Relaxed point defects in ZnSnO3 (R3c)

Each is one defect in a periodic cell, named by the atoms that it adds and removes. Nearby atoms may have rearranged, and its site needn't be the most stable one. Unless it was free, the lattice is the bulk crystal's, which may come from another functional.

Mn in place of one Zn atom (MnO48Sn16Zn15, charge +3, atomic moments summing to 2 μB), loosely relaxed in r2SCAN:
80
Lattice="-5.27 -9.128 0 -10.5401 0 0 -5.27 -3.0427 -9.3468" pbc="T T T"
Mn -5.269 -3.046 -9.006
Sn -18.415 -10.636 -8.645
Sn -13.199 -10.628 -8.646
Sn -15.813 -6.117 -8.647
Sn -10.535 -6.08 -8.639
O -9.743 -10.896 -7.725
O -14.977 -10.801 -7.681
O -17.687 -9.016 -7.667
O -12.413 -9.023 -7.683
O -14.77 -7.568 -7.677
O -9.502 -7.562 -7.686
O -12.35 -6.247 -7.697
O -7.055 -6.236 -7.682
O -15.104 -4.372 -7.72
O -9.776 -4.437 -7.689
O -12.154 -2.999 -7.681
O -6.777 -2.989 -7.722
Zn -15.811 -9.124 -6.97
Zn -10.547 -9.115 -7
Zn -13.162 -4.562 -6.987
Zn -7.907 -4.579 -6.997
Sn -13.173 -7.608 -6.308
Sn -7.91 -7.609 -6.315
Sn -10.532 -3.045 -6.316
Sn -5.269 -3.041 -6.152
O -8.981 -9.091 -5.371
O -13.927 -5.919 -5.387
O -8.707 -3.229 -5.378
O -16.554 -10.529 -5.342
O -11.328 -10.521 -5.329
O -14.211 -9.07 -5.324
O -16.639 -7.772 -5.343
O -11.401 -7.765 -5.319
O -8.643 -5.986 -5.326
O -6.296 -4.551 -5.321
O -11.566 -4.494 -5.324
O -13.979 -3.174 -5.329
Zn -7.893 -10.599 -4.665
Zn -10.535 -6.082 -4.688
Zn -7.942 -1.534 -4.663
Zn -15.779 -6.108 -4.646
Sn -15.801 -9.127 -3.954
Sn -10.57 -9.13 -3.952
Sn -7.887 -4.588 -3.95
Sn -13.154 -4.529 -3.95
O -12.37 -9.283 -2.953
O -7.074 -9.272 -3.016
O -15.036 -7.491 -3.002
O -9.827 -7.496 -2.998
O -6.851 -6.08 -2.96
O -12.123 -5.995 -3.001
O -9.676 -4.761 -3.006
O -4.429 -4.728 -3.015
O -12.394 -2.897 -2.953
O -7.156 -2.935 -2.998
O -9.517 -1.486 -2.997
O -4.236 -1.468 -3
Zn -13.147 -7.555 -2.416
Zn -7.966 -7.61 -2.41
Zn -10.509 -3.092 -2.414
Zn -5.273 -3.038 -2.306
Sn -10.541 -6.084 -1.622
Sn -5.249 -6.119 -1.618
Sn -7.944 -1.526 -1.624
Sn -2.622 -1.489 -1.624
O -8.648 -8.978 -0.676
O -11.601 -7.585 -0.688
O -13.996 -6.27 -0.668
O -8.698 -6.25 -0.7
O -6.003 -4.472 -0.673
O -11.307 -4.416 -0.692
O -8.973 -2.999 -0.664
O -3.66 -2.959 -0.661
O -6.144 -1.69 -0.665
O -14.139 -9.079 -0.541
O -6.15 -7.704 -0.543
O -11.337 -1.475 -0.543
Zn -2.654 -4.555 -0.021
Zn -7.887 -4.546 -0.013
Zn -5.265 -0.02 -0.025

Mn in place of one Zn atom (MnO48Sn16Zn15, charge +1, atomic moments summing to 3.9 μB), loosely relaxed in r2SCAN:
80
Lattice="-5.27 -9.128 0 -10.5401 0 0 -5.27 -3.0427 -9.3468" pbc="T T T"
Mn -5.275 -3.033 -9.116
Sn -18.421 -10.644 -8.659
Sn -13.196 -10.618 -8.654
Sn -15.797 -6.103 -8.616
Sn -10.536 -6.086 -8.64
O -9.742 -10.892 -7.76
O -14.964 -10.808 -7.671
O -17.695 -9.024 -7.672
O -12.419 -9.025 -7.654
O -14.767 -7.567 -7.658
O -9.504 -7.571 -7.682
O -12.322 -6.255 -7.664
O -7.057 -6.243 -7.675
O -9.785 -4.447 -7.675
O -12.146 -2.982 -7.673
O -6.79 -2.997 -7.744
O -15.055 -4.497 -7.578
Zn -15.813 -9.129 -6.996
Zn -10.547 -9.135 -7.007
Zn -13.148 -4.571 -7.006
Zn -7.907 -4.568 -7.023
Sn -13.174 -7.604 -6.295
Sn -7.91 -7.608 -6.312
Sn -10.537 -3.039 -6.31
Sn -5.256 -3.071 -6.216
O -8.973 -9.093 -5.373
O -8.721 -3.22 -5.374
O -16.554 -10.544 -5.327
O -11.297 -10.542 -5.34
O -14.206 -9.074 -5.318
O -16.663 -7.781 -5.335
O -11.394 -7.772 -5.31
O -13.914 -5.971 -5.309
O -8.661 -5.985 -5.335
O -11.577 -4.496 -5.329
O -6.315 -4.534 -5.327
O -13.999 -3.171 -5.304
Zn -7.89 -10.61 -4.667
Zn -15.798 -6.108 -4.685
Zn -10.542 -6.082 -4.692
Zn -7.918 -1.529 -4.681
Sn -15.807 -9.129 -3.966
Sn -10.547 -9.124 -3.957
Sn -7.904 -4.572 -3.97
Sn -13.167 -4.54 -3.954
O -12.346 -9.28 -2.969
O -7.063 -9.286 -3.002
O -15.057 -7.497 -2.992
O -9.789 -7.496 -2.988
O -12.124 -6.003 -2.992
O -6.861 -6.032 -2.997
O -9.686 -4.736 -3.005
O -4.415 -4.713 -2.988
O -7.159 -2.926 -3.006
O -9.509 -1.477 -2.997
O -4.234 -1.455 -2.985
O -12.399 -2.918 -2.95
Zn -13.169 -7.566 -2.413
Zn -7.905 -7.596 -2.362
Zn -10.512 -3.066 -2.367
Zn -5.273 -3.032 -2.339
Sn -10.542 -6.079 -1.632
Sn -5.269 -6.082 -1.635
Sn -7.923 -1.525 -1.633
Sn -2.621 -1.498 -1.624
O -8.656 -9.005 -0.653
O -11.596 -7.577 -0.688
O -14.008 -6.266 -0.673
O -8.761 -6.225 -0.657
O -11.296 -4.423 -0.667
O -6.012 -4.447 -0.663
O -8.958 -2.99 -0.655
O -6.138 -1.686 -0.654
O -14.055 -9.086 -0.581
O -6.31 -7.539 -0.647
O -3.652 -2.963 -0.645
O -11.335 -1.548 -0.583
Zn -2.643 -4.561 -0.02
Zn -7.89 -4.548 -0.013
Zn -5.265 -0.015 -0.02

Mn in place of one Zn atom (MnO48Sn16Zn15, charge -1, atomic moments summing to 3.9 μB), loosely relaxed in r2SCAN:
80
Lattice="-5.27 -9.128 0 -10.5401 0 0 -5.27 -3.0427 -9.3468" pbc="T T T"
Sn -18.431 -10.645 -8.632
Sn -13.186 -10.633 -8.634
Sn -15.815 -6.101 -8.632
Sn -10.54 -6.082 -8.633
O -14.969 -10.806 -7.66
O -17.685 -9.011 -7.659
O -12.417 -9.011 -7.659
O -14.772 -7.562 -7.663
O -9.502 -7.556 -7.668
O -12.332 -6.244 -7.665
O -7.063 -6.243 -7.656
O -15.064 -4.461 -7.66
O -9.781 -4.448 -7.666
O -12.137 -2.995 -7.661
O -6.872 -2.979 -7.663
O -9.679 -10.806 -7.649
Zn -15.808 -9.126 -7
Zn -10.536 -9.126 -7.016
Zn -13.181 -4.564 -7.016
Zn -7.902 -4.556 -7.012
Sn -13.173 -7.605 -6.298
Sn -7.905 -7.604 -6.296
Sn -10.541 -3.043 -6.298
Sn -5.268 -3.042 -6.292
O -16.563 -10.538 -5.324
O -11.296 -10.537 -5.326
O -14.211 -9.074 -5.323
O -8.936 -9.075 -5.323
O -16.652 -7.768 -5.325
O -11.377 -7.768 -5.333
O -13.931 -5.975 -5.33
O -8.664 -5.972 -5.328
O -11.573 -4.517 -5.328
O -6.308 -4.51 -5.325
O -14.015 -3.208 -5.33
O -8.745 -3.203 -5.331
Zn -18.443 -10.651 -4.683
Zn -13.176 -10.646 -4.68
Zn -15.81 -6.083 -4.681
Zn -10.539 -6.086 -4.678
Sn -15.81 -9.125 -3.957
Sn -10.536 -9.123 -3.965
Sn -13.173 -4.567 -3.966
Sn -7.909 -4.561 -3.964
O -12.325 -9.287 -2.996
O -7.058 -9.287 -2.981
O -15.055 -7.49 -2.987
O -9.78 -7.49 -2.992
O -12.14 -6.039 -2.993
O -6.87 -6.028 -2.999
O -9.699 -4.717 -2.99
O -4.426 -4.722 -2.994
O -12.423 -2.932 -3.001
O -7.148 -2.929 -2.993
O -9.499 -1.469 -2.989
O -4.235 -1.472 -2.998
Zn -13.174 -7.609 -2.334
Zn -7.901 -7.6 -2.338
Zn -10.544 -3.036 -2.335
Zn -5.269 -3.041 -2.34
Sn -10.54 -6.083 -1.631
Sn -5.273 -6.074 -1.629
Sn -7.893 -1.523 -1.629
Sn -2.644 -1.529 -1.633
O -13.876 -9.012 -0.665
O -8.654 -9.017 -0.654
O -6.334 -7.506 -0.659
O -14.019 -6.251 -0.654
O -8.756 -6.235 -0.652
O -6.026 -4.443 -0.658
O -8.941 -2.987 -0.651
O -3.677 -2.998 -0.656
O -11.404 -1.74 -0.674
O -6.101 -1.683 -0.658
O -11.561 -7.551 -0.645
O -11.301 -4.471 -0.644
Zn -7.902 -4.557 -0.008
Zn -2.641 -4.567 -0.005
Zn -5.263 -0.001 -0.006
Mn -0.006 -0.005 0.001

Mn in place of one Zn atom (MnO48Sn16Zn15, atomic moments summing to 4.7 μB), relaxed in r2SCAN:
80
Lattice="-5.27 -9.128 0 -10.5401 0 0 -5.27 -3.0427 -9.3468" pbc="T T T"
Sn -18.426 -10.642 -8.636
Sn -13.189 -10.635 -8.633
Sn -15.813 -6.102 -8.635
Sn -10.54 -6.085 -8.633
O -14.967 -10.808 -7.655
O -9.677 -10.812 -7.657
O -17.688 -9.014 -7.655
O -12.421 -9.015 -7.655
O -14.77 -7.555 -7.659
O -9.503 -7.552 -7.663
O -12.327 -6.245 -7.66
O -7.059 -6.247 -7.657
O -15.065 -4.467 -7.655
O -9.787 -4.451 -7.663
O -12.136 -2.988 -7.657
O -6.874 -2.975 -7.659
Zn -15.808 -9.124 -7.005
Zn -10.535 -9.13 -7.019
Zn -13.179 -4.563 -7.019
Zn -7.905 -4.559 -7.021
Sn -13.171 -7.605 -6.299
Sn -7.906 -7.603 -6.299
Sn -10.54 -3.043 -6.298
Sn -5.269 -3.043 -6.296
O -16.561 -10.543 -5.319
O -11.287 -10.538 -5.329
O -14.211 -9.07 -5.321
O -8.937 -9.073 -5.325
O -16.658 -7.772 -5.323
O -11.383 -7.767 -5.326
O -13.929 -5.98 -5.323
O -8.659 -5.974 -5.328
O -11.575 -4.512 -5.326
O -6.308 -4.507 -5.326
O -14.02 -3.21 -5.329
O -8.751 -3.201 -5.326
Zn -13.17 -10.643 -4.686
Zn -10.538 -6.083 -4.684
Zn -5.274 -6.085 -4.685
Zn -13.175 -1.524 -4.684
Sn -15.81 -9.127 -3.961
Sn -10.535 -9.122 -3.967
Sn -13.173 -4.567 -3.967
Sn -7.909 -4.56 -3.968
O -12.321 -9.291 -2.998
O -7.053 -9.289 -2.978
O -15.061 -7.496 -2.982
O -9.781 -7.493 -2.99
O -12.141 -6.033 -2.989
O -6.868 -6.021 -2.999
O -9.695 -4.721 -2.99
O -4.42 -4.721 -2.991
O -12.428 -2.935 -2.998
O -7.15 -2.932 -2.994
O -9.503 -1.462 -2.981
O -4.234 -1.465 -2.995
Zn -13.174 -7.611 -2.342
Zn -7.898 -7.598 -2.337
Zn -10.546 -3.038 -2.341
Zn -5.269 -3.039 -2.345
Sn -10.54 -6.084 -1.633
Sn -5.271 -6.069 -1.633
Sn -7.891 -1.526 -1.634
Sn -2.645 -1.528 -1.634
O -13.868 -9.015 -0.664
O -6.34 -7.5 -0.663
O -14.024 -6.252 -0.65
O -6.025 -4.446 -0.652
O -3.678 -2.993 -0.654
O -11.409 -1.739 -0.667
O -6.106 -1.688 -0.656
O -8.652 -9.022 -0.648
O -11.56 -7.548 -0.646
O -8.762 -6.239 -0.647
O -11.296 -4.472 -0.644
O -8.941 -2.982 -0.649
Mn -5.271 -9.124 -0.008
Zn -7.905 -4.558 -0.011
Zn -2.639 -4.565 -0.012
Zn -5.265 -0.003 -0.01

Mn in place of one Zn atom (MnO48Sn16Zn15, charge +2, atomic moments summing to 2.9 μB), loosely relaxed in r2SCAN:
80
Lattice="-5.27 -9.128 0 -10.5401 0 0 -5.27 -3.0427 -9.3468" pbc="T T T"
Mn -5.268 -3.042 -9.006
Sn -18.412 -10.631 -8.648
Sn -13.204 -10.628 -8.648
Sn -15.81 -6.118 -8.649
Sn -10.54 -6.085 -8.642
O -9.742 -10.894 -7.725
O -14.966 -10.808 -7.669
O -17.687 -9.012 -7.671
O -12.415 -9.03 -7.678
O -14.771 -7.554 -7.669
O -9.497 -7.561 -7.685
O -12.338 -6.247 -7.683
O -7.047 -6.233 -7.677
O -15.102 -4.371 -7.721
O -9.784 -4.441 -7.686
O -12.154 -2.985 -7.678
O -6.774 -2.989 -7.722
Zn -15.807 -9.125 -6.985
Zn -10.549 -9.11 -7.002
Zn -13.154 -4.561 -7
Zn -7.916 -4.579 -7.005
Sn -13.174 -7.601 -6.308
Sn -7.908 -7.608 -6.309
Sn -10.535 -3.043 -6.309
Sn -5.269 -3.042 -6.153
O -8.983 -9.093 -5.376
O -13.925 -5.927 -5.376
O -8.709 -3.232 -5.377
O -16.554 -10.544 -5.327
O -11.328 -10.525 -5.326
O -14.21 -9.063 -5.325
O -16.663 -7.777 -5.329
O -11.401 -7.771 -5.321
O -8.646 -5.988 -5.324
O -11.57 -4.492 -5.322
O -6.297 -4.548 -5.323
O -13.992 -3.176 -5.321
Zn -7.891 -10.603 -4.674
Zn -15.78 -6.119 -4.675
Zn -10.538 -6.082 -4.695
Zn -7.946 -1.53 -4.675
Sn -15.809 -9.127 -3.966
Sn -10.568 -9.127 -3.954
Sn -7.889 -4.587 -3.955
Sn -13.161 -4.536 -3.954
O -12.363 -9.279 -2.95
O -7.061 -9.273 -2.998
O -15.04 -7.497 -3
O -9.822 -7.496 -2.999
O -6.859 -6.066 -2.951
O -12.121 -5.996 -3
O -9.672 -4.755 -2.999
O -4.412 -4.725 -2.996
O -7.156 -2.938 -2.999
O -9.516 -1.48 -2.999
O -4.237 -1.456 -2.998
O -12.397 -2.906 -2.948
Zn -13.151 -7.554 -2.424
Zn -7.958 -7.612 -2.423
Zn -10.509 -3.086 -2.423
Zn -5.269 -3.04 -2.333
Sn -10.538 -6.084 -1.628
Sn -5.245 -6.109 -1.633
Sn -7.939 -1.528 -1.634
Sn -2.624 -1.487 -1.633
O -8.647 -8.988 -0.665
O -11.597 -7.583 -0.688
O -13.997 -6.273 -0.667
O -8.712 -6.253 -0.689
O -5.999 -4.486 -0.654
O -11.307 -4.419 -0.688
O -8.972 -2.995 -0.666
O -3.656 -2.952 -0.653
O -6.155 -1.691 -0.656
O -14.137 -9.082 -0.54
O -6.146 -7.701 -0.539
O -11.336 -1.472 -0.539
Zn -2.656 -4.555 -0.023
Zn -7.886 -4.549 -0.022
Zn -5.265 -0.024 -0.024
